Relaxed point defects in Mg3Se2S (Immm)

Each is one defect in a periodic cell, named by the atoms that it adds and removes. Nearby atoms may have rearranged, and its site needn't be the most stable one. Unless it was free, the lattice is the bulk crystal's, which may come from another functional.

One Mg vacancy (Mg35S12Se24, net moment 0.5 μB), relaxed in r2SCAN+rVV10:
71
Lattice="0 10.7464 0 11.3746 0 0 11.3746 10.7464 -11.3948" pbc="T T T"
Mg 13.223 13.405 -9.641
Mg 17.062 13.434 -9.6
Mg 20.901 13.405 -9.641
Mg 13.223 18.834 -9.641
Mg 17.062 18.805 -9.6
Mg 20.901 18.834 -9.641
Se 9.459 10.746 -9.453
Se 13.29 10.746 -9.453
Se 17.062 10.746 -9.496
Se 9.45 16.12 -9.455
Se 13.299 16.12 -9.455
Se 17.062 16.12 -9.488
Se 11.375 8.057 -7.6
Se 15.169 8.06 -7.61
Se 18.955 8.06 -7.61
Se 11.375 13.436 -7.6
Se 15.169 13.433 -7.61
Se 18.955 13.433 -7.61
Mg 7.606 10.746 -7.496
Mg 11.375 10.746 -7.528
Mg 15.143 10.746 -7.496
Mg 7.586 16.12 -7.498
Mg 11.375 16.12 -7.511
Mg 15.163 16.12 -7.498
S 5.687 5.373 -5.697
S 9.482 5.373 -5.697
S 13.268 5.373 -5.697
Mg 5.687 8.071 -5.697
Mg 9.472 8.061 -5.697
Mg 13.277 8.061 -5.697
S 5.687 10.746 -5.697
S 9.494 10.746 -5.697
S 13.255 10.746 -5.697
Mg 5.687 13.422 -5.697
Mg 9.472 13.431 -5.697
Mg 13.277 13.431 -5.697
Mg 7.586 5.373 -3.897
Mg 11.375 5.373 -3.884
Mg 15.163 5.373 -3.897
Mg 7.606 10.746 -3.899
Mg 11.375 10.746 -3.866
Mg 15.143 10.746 -3.899
Se 3.794 8.06 -3.785
Se 7.58 8.06 -3.785
Se 11.375 8.057 -3.795
Se 3.794 13.433 -3.785
Se 7.58 13.433 -3.785
Se 11.375 13.436 -3.795
Se 5.687 5.373 -1.906
Se 9.45 5.373 -1.94
Se 13.299 5.373 -1.94
Se 5.687 10.746 -1.898
Se 9.459 10.746 -1.942
Se 13.29 10.746 -1.942
Mg 1.848 2.659 -1.753
Mg 5.687 2.687 -1.795
Mg 9.527 2.659 -1.753
Mg 1.848 8.087 -1.753
Mg 5.687 8.059 -1.795
Mg 9.527 8.087 -1.753
Mg 3.723 0 0
Mg 7.652 0 0
S 3.796 2.688 0
S 7.578 2.688 0
S 0 2.847 0
Mg 0 5.373 0
Mg 3.776 5.373 0
Mg 7.598 5.373 0
S 0 7.9 0
S 3.796 8.058 0
S 7.578 8.058 0
